Relaxed surfaces of Ag33Rb4Cl2 (P-3)

Miller indices refer to the conventional cell with roughly a = 5.0 Å, c = 40.4 Å. A slab's termination, or an adsorbate's site, needn't be the most stable one. Unless it was free, the lattice is the bulk crystal's, which may come from another functional.

A (0001) slab (33 Ag, 2 Cl and 4 Rb atoms), relaxed in r2SCAN+rVV10:
39
Lattice="4.9497 0 0 -2.4748 4.2865 0 0 0 52.9574" pbc="T T F"
Rb 2.475 1.429 7.956
Cl 0 2.858 9.562
Rb 0 0 11.529
Ag 1.664 0.001 14.611
Ag 4.117 1.441 14.611
Ag 1.644 2.845 14.611
Ag 0.823 1.426 16.997
Ag -1.651 2.861 16.997
Ag 0.828 4.286 16.997
Ag 0 0 19.366
Ag 2.475 1.429 19.36
Ag 0 2.858 19.362
Ag 1.65 0 21.732
Ag -0.825 1.429 21.732
Ag 1.65 2.857 21.732
Ag 3.3 0 24.107
Ag 0.825 1.429 24.107
Ag -1.65 2.858 24.107
Ag 0 0 26.479
Ag 2.475 1.429 26.478
Ag 0 2.858 26.479
Ag 1.65 0 28.851
Ag -0.825 1.429 28.851
Ag 1.65 2.858 28.851
Ag 3.299 0 31.225
Ag 0.825 1.429 31.225
Ag -1.649 2.857 31.225
Ag 0 0 33.591
Ag 2.475 1.429 33.596
Ag 0 2.858 33.597
Ag 1.646 0.001 35.96
Ag 4.126 1.426 35.96
Ag 1.652 2.86 35.96
Ag 0.831 1.442 38.347
Ag -1.642 2.846 38.347
Ag 0.811 4.286 38.347
Rb 0 0 41.429
Cl 2.475 1.429 43.395
Rb 0 2.858 45.001

A (2-1-13) slab (165 Ag, 10 Cl and 20 Rb atoms), relaxed in r2SCAN+rVV10 with the first 95 atoms held:
195
Lattice="8.5731 0 0 4.2865 42.2715 0 0 0 30.1327" pbc="T T F"
Ag 2.858 1.177 12.235
Ag 5.715 1.177 12.235
Ag 8.573 1.177 12.234
Ag 5.727 28.987 12.161
Ag 8.574 28.984 12.182
Ag 11.419 28.987 12.163
Rb 4.287 25.797 12.437
Ag 5.715 40.967 12.63
Ag 8.573 40.967 12.63
Ag 11.431 40.968 12.63
Rb 8.573 13.867 12.823
Ag 4.286 38.486 13.026
Ag 7.145 38.486 13.025
Ag 10.002 38.486 13.025
Ag 1.441 10.676 13.097
Ag 4.286 10.68 13.078
Ag 7.133 10.676 13.099
Cl 5.715 15.733 13.156
Rb 2.858 17.371 13.448
Ag 5.716 36.003 13.42
Ag 8.573 36.003 13.421
Ag 11.43 36.003 13.42
Ag 2.86 8.18 13.486
Ag 5.712 8.18 13.485
Ag 8.574 8.181 13.481
Ag 4.287 33.527 13.816
Ag 7.144 33.523 13.816
Ag 10.002 33.521 13.815
Ag 1.429 5.706 13.881
Ag 4.287 5.701 13.88
Ag 7.144 5.707 13.881
Rb 5.715 21.857 14.248
Ag 5.713 31.049 14.21
Ag 8.573 31.048 14.215
Ag 11.434 31.048 14.211
Ag 2.857 3.225 14.276
Ag 5.716 3.225 14.276
Ag 8.573 3.226 14.276
Cl 2.858 23.496 14.541
Ag 4.288 28.549 14.618
Ag 7.132 28.552 14.599
Ag 10.013 28.553 14.597
Ag 1.429 0.742 14.671
Ag 4.287 0.743 14.671
Ag 7.144 0.742 14.671
Rb 8.573 25.362 14.874
Ag 4.287 40.533 15.066
Ag 7.144 40.533 15.066
Ag 10.002 40.532 15.066
Rb 4.287 13.432 15.259
Ag 2.847 10.241 15.536
Ag 5.728 10.242 15.534
Ag 8.572 10.245 15.515
Ag 5.715 38.052 15.461
Ag 8.573 38.051 15.462
Ag 11.431 38.052 15.462
Cl 10.002 15.298 15.592
Ag 1.426 7.746 15.922
Ag 4.287 7.746 15.917
Ag 7.147 7.745 15.923
Rb 7.144 16.937 15.884
Ag 4.287 35.568 15.857
Ag 7.144 35.569 15.857
Ag 10.002 35.569 15.856
Ag 2.858 5.273 16.317
Ag 5.715 5.271 16.317
Ag 8.573 5.267 16.316
Ag 5.715 33.087 16.252
Ag 8.573 33.093 16.253
Ag 11.431 33.088 16.252
Ag 7.147 30.614 16.647
Ag 9.999 30.614 16.646
Ag 1.429 2.791 16.712
Ag 4.286 2.791 16.712
Ag 7.144 2.791 16.713
Rb 10.002 21.423 16.685
Ag 4.286 30.613 16.652
Cl 7.144 23.061 16.977
Ag 5.727 28.118 17.034
Ag 11.419 28.118 17.035
Ag 2.858 0.308 17.108
Ag 5.715 0.308 17.107
Ag 8.573 0.308 17.107
Ag 8.574 28.114 17.054
Rb 4.287 24.927 17.31
Ag 5.715 40.098 17.503
Ag 8.573 40.098 17.503
Ag 11.431 40.099 17.503
Rb 8.573 12.997 17.695
Ag 4.286 37.617 17.898
Ag 7.145 37.617 17.898
Ag 10.002 37.617 17.898
Ag 1.441 9.807 17.97
Ag 4.286 9.81 17.951
Ag 7.133 9.807 17.972
Ag 7.131 11.14 8.316
Ag 1.429 11.195 8.323
Ag 4.287 11.196 8.327
Rb 8.211 14.363 8.415
Ag 2.857 8.792 8.583
Ag 5.703 8.774 8.578
Ag 8.578 8.781 8.572
Cl 5.794 16.458 8.949
Ag 1.43 6.396 8.974
Ag 4.282 6.393 8.972
Ag 7.143 6.397 8.974
Rb 3.202 18.199 9.032
Ag 2.856 3.98 9.369
Ag 5.715 3.982 9.368
Ag 8.572 3.983 9.368
Ag 1.428 1.552 9.768
Ag 4.286 1.551 9.769
Ag 7.144 1.552 9.768
Ag 4.286 41.378 10.177
Ag 7.144 41.379 10.177
Ag 10.002 41.379 10.177
Rb 4.227 14.146 10.601
Ag 5.715 38.92 10.571
Ag 8.573 38.921 10.571
Ag 11.431 38.92 10.571
Ag 2.838 10.994 10.703
Ag 5.732 11.014 10.705
Ag 8.569 11.028 10.697
Cl 10.018 16.061 10.731
Ag 1.422 8.52 11.043
Ag 4.287 8.526 11.041
Ag 7.147 8.526 11.04
Ag 4.287 36.448 10.967
Ag 7.144 36.449 10.966
Ag 10.002 36.449 10.966
Rb 7.315 17.874 11.305
Ag 2.857 6.079 11.44
Ag 5.715 6.08 11.437
Ag 8.572 6.074 11.438
Ag 5.716 33.97 11.36
Ag 8.573 33.975 11.36
Ag 11.431 33.971 11.36
Ag 4.286 31.484 11.748
Ag 9.999 31.489 11.75
Ag 1.429 3.627 11.828
Ag 4.286 3.629 11.828
Ag 7.143 3.627 11.828
Ag 7.147 31.487 11.75
Rb 9.707 22.343 11.962
Cl 7.041 23.967 12.451
Cl 5.819 14.827 17.682
Rb 3.152 16.451 18.171
Ag 5.717 35.167 18.304
Ag 8.573 35.165 18.305
Ag 11.43 35.167 18.305
Ag 2.86 7.305 18.383
Ag 5.713 7.307 18.382
Ag 8.573 7.31 18.384
Ag 4.288 32.72 18.694
Ag 7.145 32.714 18.695
Ag 10.003 32.715 18.693
Ag 1.429 4.823 18.773
Ag 4.287 4.819 18.773
Ag 7.144 4.824 18.773
Rb 5.545 20.92 18.827
Ag 5.713 30.268 19.092
Ag 8.573 30.268 19.092
Ag 11.438 30.274 19.089
Ag 2.858 2.345 19.167
Ag 5.716 2.345 19.167
Ag 8.573 2.346 19.166
Cl 2.841 22.733 19.401
Ag 4.29 27.766 19.436
Ag 7.128 27.78 19.427
Ag 10.021 27.8 19.43
Rb 8.633 24.648 19.531
Ag 5.715 42.145 19.561
Ag 8.573 42.145 19.561
Ag 11.431 42.145 19.561
Ag 4.287 39.687 19.956
Ag 7.144 39.686 19.956
Ag 10.002 39.687 19.956
Ag 5.715 37.242 20.364
Ag 8.573 37.243 20.364
Ag 11.432 37.242 20.365
Ag 4.287 34.811 20.765
Ag 7.145 34.812 20.764
Ag 10.003 34.814 20.764
Rb 9.658 20.595 21.1
Cl 7.066 22.336 21.183
Ag 5.716 32.397 21.159
Ag 8.578 32.401 21.161
Ag 11.43 32.398 21.158
Ag 10.003 30.002 21.55
Ag 4.281 30.013 21.56
Ag 7.157 30.02 21.555
Rb 4.648 24.431 21.718
Ag 2.857 27.599 21.809
Ag 8.573 27.598 21.806
Ag 5.729 27.654 21.817

A (2-1-12) slab (165 Ag, 10 Cl and 20 Rb atoms), relaxed in r2SCAN+rVV10 with the first 123 atoms held:
195
Lattice="8.5731 0 0 0 41.9077 0 0 0 32.0242" pbc="T T F"
Ag 0 36.413 12.175
Ag 2.857 36.413 12.175
Ag 5.716 36.413 12.174
Ag 1.429 4.033 12.477
Ag 4.286 4.033 12.477
Ag 7.144 4.033 12.477
Ag 1.429 33.959 12.713
Ag 4.287 33.964 12.714
Ag 7.144 33.96 12.714
Rb 0 14.28 12.865
Ag 0 1.577 13.015
Ag 2.858 1.577 13.016
Ag 5.715 1.577 13.016
Cl 5.715 16.162 13.089
Ag 1.441 11.11 13.325
Ag 4.286 11.113 13.306
Ag 7.133 11.11 13.327
Rb 2.858 17.814 13.285
Ag -0.001 31.512 13.257
Ag 2.861 31.513 13.252
Ag 5.713 31.513 13.251
Ag 1.429 41.03 13.555
Ag 4.287 41.031 13.555
Ag 7.144 41.031 13.555
Rb 5.715 22.339 13.824
Ag 1.44 29.044 13.783
Ag 4.288 29.041 13.804
Ag 7.132 29.044 13.784
Ag 0.001 8.642 13.853
Ag 2.86 8.641 13.858
Ag 5.712 8.641 13.857
Cl 2.858 23.992 14.02
Ag 0 38.577 14.094
Ag 2.858 38.577 14.093
Ag 5.715 38.577 14.093
Rb 0 25.874 14.244
Ag 1.429 6.194 14.396
Ag 4.287 6.189 14.395
Ag 7.144 6.195 14.396
Ag 1.429 36.121 14.632
Ag 4.287 36.121 14.633
Ag 7.144 36.121 14.632
Ag 0 3.741 14.934
Ag 2.857 3.741 14.935
Ag 5.716 3.741 14.935
Ag 0 33.672 15.172
Ag 2.858 33.668 15.171
Ag 5.715 33.666 15.171
Rb 4.287 13.987 15.323
Ag 1.429 1.285 15.473
Ag 4.287 1.285 15.473
Ag 7.144 1.285 15.474
Cl 1.429 15.869 15.546
Rb 7.144 17.522 15.743
Ag 1.426 31.221 15.709
Ag 4.286 31.22 15.714
Ag 7.147 31.22 15.71
Ag 2.847 10.818 15.784
Ag 5.728 10.818 15.782
Ag 8.572 10.82 15.763
Ag 0 40.738 16.012
Ag 2.858 40.739 16.012
Ag 5.715 40.738 16.012
Ag 2.846 28.751 16.242
Ag 5.727 28.751 16.24
Ag 1.426 8.349 16.315
Ag 4.287 8.349 16.31
Ag 7.147 8.349 16.316
Rb 1.429 22.047 16.281
Ag 0.001 28.749 16.261
Cl 7.144 23.7 16.478
Ag 1.429 38.284 16.551
Ag 4.286 38.284 16.551
Ag 7.145 38.284 16.551
Rb 4.287 25.582 16.702
Ag 0 5.897 16.853
Ag 2.858 5.903 16.853
Ag 5.715 5.901 16.853
Ag 0 35.829 17.09
Ag 2.857 35.829 17.09
Ag 5.716 35.829 17.089
Ag 1.429 3.448 17.392
Ag 4.286 3.448 17.392
Ag 7.144 3.448 17.392
Ag 1.429 33.374 17.628
Ag 4.287 33.38 17.629
Ag 7.144 33.376 17.629
Rb 0 13.695 17.78
Ag 0 0.993 17.93
Ag 2.858 0.992 17.931
Ag 5.715 0.993 17.931
Cl 5.715 15.577 18.004
Ag 1.441 10.526 18.24
Ag 4.286 10.528 18.221
Ag 7.133 10.525 18.242
Rb 2.858 17.23 18.201
Ag -0.001 30.928 18.172
Ag 2.861 30.928 18.167
Ag 5.713 30.928 18.166
Ag 1.429 40.446 18.47
Ag 4.287 40.446 18.47
Ag 7.144 40.447 18.47
Rb 5.715 21.755 18.739
Ag 1.44 28.459 18.698
Ag 4.288 28.457 18.719
Ag 7.132 28.459 18.699
Ag 0.001 8.057 18.768
Ag 2.86 8.056 18.773
Ag 5.712 8.056 18.772
Cl 2.858 23.407 18.935
Ag 0 37.992 19.009
Ag 2.858 37.992 19.008
Ag 5.715 37.992 19.008
Rb 0 25.29 19.159
Ag 1.429 5.609 19.311
Ag 4.287 5.605 19.31
Ag 7.144 5.611 19.311
Ag 1.429 35.536 19.547
Ag 4.287 35.536 19.548
Ag 7.144 35.536 19.547
Ag 0 3.156 19.849
Ag 5.716 3.156 19.85
Ag 2.857 3.156 19.85
Ag 7.13 11.313 8.527
Ag 1.431 11.366 8.532
Ag 4.286 11.368 8.535
Rb 8.259 14.522 8.455
Rb 3.312 18.408 8.802
Ag 0.005 8.969 8.914
Ag 2.857 8.98 8.924
Ag 5.703 8.963 8.92
Cl 5.871 16.692 8.858
Ag 1.43 6.611 9.455
Ag 4.282 6.607 9.453
Ag 7.143 6.611 9.455
Ag 0 4.224 9.999
Ag 2.857 4.221 10
Ag 5.715 4.223 10
Ag 1.428 1.82 10.541
Ag 4.286 1.82 10.542
Ag 7.144 1.821 10.542
Rb 4.246 14.45 10.599
Cl 1.475 16.482 10.611
Ag 2.838 11.319 10.92
Ag 5.732 11.333 10.92
Ag 8.57 11.346 10.908
Ag 0 41.302 11.084
Ag 2.858 41.302 11.083
Ag 5.715 41.302 11.083
Rb 7.295 18.246 11.199
Ag 1.422 8.862 11.395
Ag 4.286 8.867 11.393
Ag 7.147 8.865 11.393
Ag 1.429 38.864 11.621
Ag 4.287 38.864 11.621
Ag 7.144 38.864 11.621
Ag 2.857 6.45 11.933
Ag 5.715 6.45 11.931
Ag 8.572 6.444 11.932
Ag 0.001 33.125 20.092
Ag 2.858 33.12 20.093
Ag 5.716 33.119 20.091
Ag 1.429 0.705 20.404
Ag 4.287 0.705 20.404
Ag 7.144 0.705 20.404
Ag 1.426 30.704 20.632
Ag 4.287 30.702 20.632
Ag 7.151 30.707 20.629
Rb 1.278 21.323 20.825
Ag 0 40.175 20.941
Ag 2.858 40.175 20.941
Ag 5.716 40.175 20.941
Ag 0.004 28.223 21.116
Ag 2.841 28.236 21.105
Ag 5.735 28.25 21.105
Cl 7.099 23.087 21.413
Rb 4.327 25.119 21.425
Ag 1.429 37.748 21.482
Ag 4.287 37.75 21.482
Ag 7.145 37.749 21.483
Ag 0 35.345 22.025
Ag 2.858 35.346 22.024
Ag 5.717 35.348 22.024
Ag 1.43 32.959 22.569
Ag 4.291 32.962 22.571
Ag 7.143 32.958 22.569
Ag 2.87 30.607 23.104
Ag 5.716 30.589 23.1
Ag 8.568 30.6 23.11
Rb 5.261 21.161 23.222
Cl 2.702 22.877 23.166
Ag 4.287 28.201 23.489
Ag 7.142 28.204 23.492
Ag 1.444 28.256 23.497
Rb 0.314 25.047 23.569

A (10-11) slab (165 Ag, 10 Cl and 20 Rb atoms), relaxed in r2SCAN+rVV10:
195
Lattice="4.9497 0 0 2.4748 41.8345 0 0 0 38.2546" pbc="T T F"
Ag 6.585 29.734 7.945
Ag 3.283 32.018 8.054
Ag 4.914 34.359 8.282
Ag 6.567 36.687 8.548
Ag 3.282 39.008 8.823
Ag 4.947 41.329 9.114
Rb 2.562 26.351 9.21
Ag 4.104 29.529 9.225
Ag 4.137 1.817 9.407
Ag 5.728 31.898 9.402
Ag 2.435 34.201 9.613
Ag 0.852 4.133 9.714
Ag 4.09 36.524 9.883
Ag 2.505 6.454 10.032
Ag 5.755 38.844 10.161
Cl 5.024 24.366 10.277
Ag 4.135 8.779 10.391
Ag 2.472 41.162 10.447
Ag 1.664 1.644 10.744
Ag 6.517 29.296 10.67
Ag 0.828 11.023 10.857
Ag 3.224 31.687 10.872
Ag 3.328 3.96 11.048
Ag 4.89 34.012 11.105
Rb 2.542 22.474 11.152
Rb 4.836 17.751 11.334
Ag 4.983 6.278 11.362
Ag 6.558 36.333 11.37
Ag 3.275 38.658 11.649
Ag 1.689 8.561 11.723
Ag 4.947 40.975 11.939
Ag 4.038 29.099 12.028
Ag 3.315 10.894 12.147
Ag 4.145 1.458 12.231
Ag 5.687 31.493 12.277
Cl 2.356 16.032 12.448
Ag 0.862 3.779 12.536
Ag 2.402 33.829 12.531
Ag 4.075 36.155 12.793
Ag 2.529 6.094 12.854
Ag 5.748 38.476 13.077
Ag 4.193 8.401 13.207
Rb 4.819 13.936 13.216
Rb 5.007 25.857 13.183
Ag 6.529 28.94 13.442
Ag 2.473 40.797 13.365
Ag 0.904 10.741 13.599
Ag 1.673 1.283 13.661
Ag 3.212 31.302 13.697
Ag 3.345 3.602 13.959
Ag 4.869 33.644 13.96
Cl 2.531 23.782 14.147
Ag 6.543 35.972 14.241
Ag 5.018 5.918 14.281
Ag 3.271 38.294 14.519
Ag 1.735 8.239 14.618
Ag 4.948 40.616 14.811
Ag 4.026 28.75 14.861
Ag 3.375 10.642 14.975
Ag 4.151 1.105 15.102
Rb 5.003 21.878 15.126
Ag 5.675 31.121 15.117
Rb 2.387 17.434 15.305
Ag 0.878 3.422 15.409
Ag 2.389 33.451 15.392
Ag 2.553 5.746 15.714
Ag 4.064 35.788 15.674
Ag 4.211 8.083 16.036
Ag 5.743 38.115 15.964
Cl 4.861 15.497 16.235
Ag 6.496 28.569 16.239
Ag 2.474 40.437 16.249
Ag 0.893 10.439 16.375
Ag 1.68 0.923 16.547
Ag 3.196 30.935 16.538
Ag 3.359 3.248 16.843
Ag 4.859 33.273 16.818
Ag 5.034 5.585 17.148
Rb 2.531 25.348 17.088
Ag 6.537 35.603 17.108
Rb 2.388 13.457 17.213
Ag 3.267 37.934 17.395
Ag 1.747 7.913 17.461
Ag 4.049 28.392 17.66
Ag 4.949 40.257 17.694
Ag 3.4 10.253 17.795
Ag 4.156 0.746 17.979
Ag 5.675 30.758 17.958
Cl 5.01 23.307 18.071
Ag 2.383 33.096 18.25
Ag 0.886 3.076 18.278
Ag 4.061 35.427 18.542
Ag 2.564 5.404 18.573
Ag 5.743 37.747 18.835
Ag 4.23 7.738 18.883
Rb 2.536 21.401 19.085
Ag 6.504 28.191 19.071
Ag 2.475 40.078 19.127
Ag 0.921 10.129 19.184
Rb 4.888 16.919 19.17
Ag 1.682 0.573 19.42
Ag 3.194 30.583 19.372
Ag 3.363 2.894 19.712
Ag 4.86 32.917 19.682
Ag 5.041 5.225 20.005
Ag 6.538 35.245 19.977
Cl 2.414 15.014 20.184
Ag 1.749 7.563 20.297
Ag 3.268 37.575 20.275
Ag 4.024 28.068 20.459
Ag 3.375 9.928 20.594
Ag 4.95 39.899 20.561
Ag 5.678 30.408 20.793
Ag 4.157 0.387 20.859
Rb 5.037 24.864 21.041
Ag 0.887 2.718 21.147
Ag 2.39 32.736 21.106
Rb 4.893 12.973 21.166
Ag 2.565 5.047 21.437
Ag 4.065 35.072 21.412
Ag 4.229 7.386 21.717
Ag 5.744 37.398 21.707
Ag 6.531 27.881 21.88
Ag 0.928 9.751 22.015
Cl 2.563 22.824 22.019
Ag 2.476 39.718 22.005
Ag 3.213 30.237 22.219
Ag 1.682 0.206 22.291
Ag 4.871 32.575 22.541
Ag 3.36 2.533 22.58
Ag 6.546 34.899 22.846
Ag 5.035 4.87 22.862
Rb 5.037 20.887 22.95
Ag 1.75 7.2 23.138
Rb 2.421 16.443 23.129
Ag 3.274 37.216 23.152
Ag 4.05 27.679 23.279
Ag 3.399 9.57 23.394
Ag 4.951 39.539 23.444
Ag 5.69 30.082 23.636
Ag 4.154 0.027 23.735
Ag 0.881 2.348 24.013
Ag 2.407 32.403 23.973
Cl 4.894 14.539 24.108
Ag 2.555 4.676 24.294
Ag 4.08 34.719 24.295
Ag 4.212 7.019 24.557
Ag 5.752 37.038 24.594
Ag 6.521 27.579 24.655
Ag 0.896 9.381 24.813
Ag 2.477 39.359 24.89
Rb 2.605 24.384 25.039
Ag 3.232 29.92 25.048
Rb 2.417 12.464 25.071
Ag 4.152 41.68 25.177
Ag 4.896 32.227 25.401
Ag 3.349 2.166 25.461
Ag 5.023 4.492 25.724
Ag 6.563 34.542 25.719
Cl 5.068 22.289 25.806
Ag 1.738 6.828 25.977
Ag 3.28 36.863 26.023
Ag 4.11 27.427 26.107
Ag 3.387 9.222 26.226
Ag 4.952 39.18 26.315
Ag 5.735 29.76 26.532
Ag 6.624 41.498 26.606
Ag 0.866 1.987 26.885
Rb 2.588 20.57 26.921
Ag 2.441 32.043 26.893
Ag 2.534 4.308 27.149
Rb 4.882 15.846 27.103
Ag 4.096 34.36 27.207
Ag 4.201 6.633 27.383
Ag 1.647 27.298 27.397
Ag 5.76 36.677 27.511
Ag 0.907 9.025 27.584
Ag 2.477 38.994 27.807
Ag 3.289 29.542 27.863
Cl 2.401 13.954 27.978
Ag 4.144 41.311 28.093
Ag 4.919 31.867 28.222
Ag 3.334 1.797 28.372
Ag 6.572 34.188 28.541
Ag 4.989 4.12 28.641
Ag 3.287 36.504 28.847
Ag 1.696 6.422 28.852
Ag 3.321 8.792 29.03
Rb 4.862 11.97 29.045
Ag 4.952 38.826 29.141
Ag 6.617 41.148 29.431
Ag 0.858 1.633 29.707
Ag 2.51 3.962 29.972
Ag 4.141 6.302 30.201
Ag 0.839 8.586 30.31

A (2-1-11) slab (165 Ag, 10 Cl and 20 Rb atoms), relaxed in r2SCAN+rVV10 with the first 69 atoms held:
195
Lattice="8.5731 0 0 4.2865 41.6879 0 0 0 27.9935" pbc="T T F"
Ag 1.429 6.667 11.949
Ag 4.287 6.663 11.949
Ag 7.144 6.669 11.949
Ag 4.286 38.829 12.209
Ag 7.145 38.829 12.209
Ag 10.002 38.829 12.209
Rb 4.287 14.502 12.415
Cl 10.002 16.394 12.527
Ag 5.727 29.294 12.461
Ag 8.574 29.293 12.482
Ag 11.419 29.294 12.462
Ag 2.857 4.25 12.632
Ag 5.716 4.25 12.632
Ag 8.573 4.25 12.631
Rb 7.144 18.055 12.626
Rb 10.002 22.604 12.897
Ag 5.716 36.409 12.891
Ag 8.573 36.409 12.892
Ag 11.43 36.409 12.891
Ag 8.572 11.366 13.041
Cl 7.144 24.265 12.996
Ag 2.847 11.365 13.062
Ag 5.728 11.365 13.061
Rb 4.287 26.158 13.108
Ag 1.429 1.83 13.314
Ag 4.287 1.83 13.314
Ag 7.144 1.83 13.314
Ag 4.287 33.997 13.574
Ag 7.144 33.992 13.574
Ag 10.002 33.991 13.574
Ag 1.426 8.932 13.738
Ag 4.287 8.932 13.733
Ag 7.147 8.931 13.739
Ag 4.287 41.1 13.997
Ag 7.144 41.101 13.997
Ag 10.002 41.1 13.997
Ag 5.713 31.581 14.255
Ag 8.573 31.581 14.26
Ag 11.434 31.581 14.256
Ag 2.858 6.522 14.42
Ag 5.715 6.52 14.419
Ag 8.573 6.516 14.419
Ag 5.715 38.682 14.679
Ag 8.573 38.682 14.68
Ag 11.431 38.682 14.679
Rb 8.573 14.355 14.885
Ag 7.132 29.147 14.933
Ag 10.013 29.147 14.931
Cl 5.715 16.247 14.998
Ag 4.288 29.146 14.952
Ag 1.429 4.103 15.102
Ag 4.286 4.103 15.102
Ag 7.144 4.103 15.103
Rb 2.858 17.908 15.097
Rb 5.715 22.457 15.367
Ag 4.287 36.262 15.362
Ag 7.144 36.262 15.362
Ag 10.002 36.262 15.361
Ag 1.441 11.218 15.531
Ag 4.286 11.219 15.512
Ag 7.133 11.218 15.533
Cl 2.858 24.119 15.466
Rb 8.573 26.011 15.579
Ag 2.858 1.683 15.785
Ag 5.715 1.683 15.785
Ag 8.573 1.683 15.784
Ag 5.715 33.844 16.044
Ag 8.573 33.85 16.045
Ag 11.431 33.845 16.044
Ag 5.715 36.74 7.998
Ag 8.572 36.74 7.998
Ag 11.429 36.741 7.999
Ag 8.574 11.443 8.262
Ag 2.85 11.491 8.274
Ag 5.722 11.484 8.27
Ag 1.429 2.131 8.434
Ag 4.287 2.129 8.433
Ag 7.144 2.131 8.435
Rb 9.722 22.863 8.379
Rb 4.785 26.799 8.582
Ag 7.144 34.35 8.587
Ag 4.286 34.354 8.587
Ag 9.999 34.351 8.587
Cl 7.113 24.563 8.693
Ag 1.436 9.111 8.775
Ag 4.285 9.124 8.767
Ag 7.138 9.106 8.773
Ag 4.286 41.426 9.01
Ag 7.144 41.425 9.01
Ag 10.002 41.425 9.009
Ag 5.714 31.978 9.258
Ag 8.569 31.97 9.263
Ag 11.428 31.984 9.257
Ag 2.86 6.78 9.445
Ag 5.712 6.777 9.442
Ag 8.574 6.779 9.441
Ag 5.715 39.049 9.64
Ag 8.573 39.049 9.64
Ag 11.431 39.049 9.64
Rb 8.276 14.603 9.999
Ag 7.134 29.624 10.032
Ag 10.005 29.635 10.024
Ag 1.429 4.422 10.087
Ag 4.286 4.419 10.085
Ag 7.144 4.422 10.088
Ag 4.275 29.679 10.076
Rb 3.028 18.153 10.277
Cl 5.703 16.506 10.396
Ag 4.286 36.642 10.414
Ag 7.144 36.642 10.414
Ag 10.001 36.642 10.415
Cl 2.904 24.538 10.518
Ag 4.286 11.463 10.646
Ag 1.436 11.51 10.657
Ag 7.132 11.46 10.657
Rb 5.582 22.634 10.653
Ag 2.858 2.016 10.852
Ag 5.715 2.016 10.851
Ag 8.573 2.016 10.851
Rb 8.682 26.357 10.883
Ag 5.717 34.201 11.081
Ag 8.573 34.201 11.081
Ag 11.428 34.203 11.081
Ag 5.712 9.041 11.267
Ag 8.577 9.049 11.259
Ag 2.855 9.053 11.267
Ag 5.715 41.247 11.508
Ag 8.573 41.248 11.508
Ag 11.431 41.248 11.508
Ag 4.286 31.817 11.809
Ag 7.147 31.793 11.791
Ag 9.999 31.793 11.789
Ag 2.86 8.72 16.204
Ag 5.713 8.719 16.203
Ag 8.574 8.696 16.185
Ag 5.715 40.952 16.485
Ag 8.573 40.953 16.485
Ag 11.431 40.953 16.485
Ag 4.282 31.464 16.734
Ag 7.148 31.472 16.727
Ag 10.004 31.459 16.727
Ag 1.432 6.309 16.912
Ag 4.287 6.312 16.913
Ag 7.143 6.311 16.913
Rb 4.177 14.155 17.11
Ag 4.286 38.496 17.142
Ag 7.145 38.496 17.142
Ag 10.002 38.496 17.142
Rb 7.277 17.879 17.34
Ag 8.574 29.049 17.347
Ag 11.423 29.002 17.337
Ag 5.728 29.053 17.337
Cl 9.956 15.974 17.475
Ag 2.858 3.87 17.579
Ag 5.716 3.871 17.579
Ag 8.573 3.871 17.579
Cl 7.156 24.007 17.598
Rb 9.832 22.36 17.717
Ag 8.585 10.834 17.918
Ag 5.715 36.091 17.906
Ag 8.573 36.093 17.908
Ag 11.43 36.091 17.907
Ag 2.854 10.878 17.97
Ag 5.725 10.889 17.961
Rb 4.584 25.909 17.994
Ag 1.429 1.464 18.353
Ag 4.287 1.464 18.353
Ag 7.144 1.464 18.354
Ag 9.999 33.732 18.548
Ag 4.286 33.734 18.553
Ag 7.147 33.736 18.552
Ag 1.432 8.528 18.736
Ag 4.291 8.542 18.731
Ag 7.146 8.535 18.735
Ag 4.287 40.774 18.983
Ag 7.144 40.776 18.984
Ag 10.002 40.775 18.984
Ag 5.722 31.406 19.22
Ag 8.574 31.389 19.226
Ag 11.423 31.401 19.218
Cl 5.746 15.949 19.301
Ag 2.861 6.162 19.407
Ag 5.716 6.163 19.406
Ag 8.574 6.159 19.407
Rb 8.075 13.713 19.411
Rb 3.138 17.65 19.615
Ag 5.716 38.381 19.559
Ag 8.573 38.384 19.56
Ag 11.431 38.381 19.559
Ag 7.137 29.028 19.723
Ag 10.009 29.021 19.719
Ag 4.286 29.07 19.731
Ag 1.431 3.772 19.995
Ag 4.288 3.772 19.995
Ag 7.144 3.772 19.995
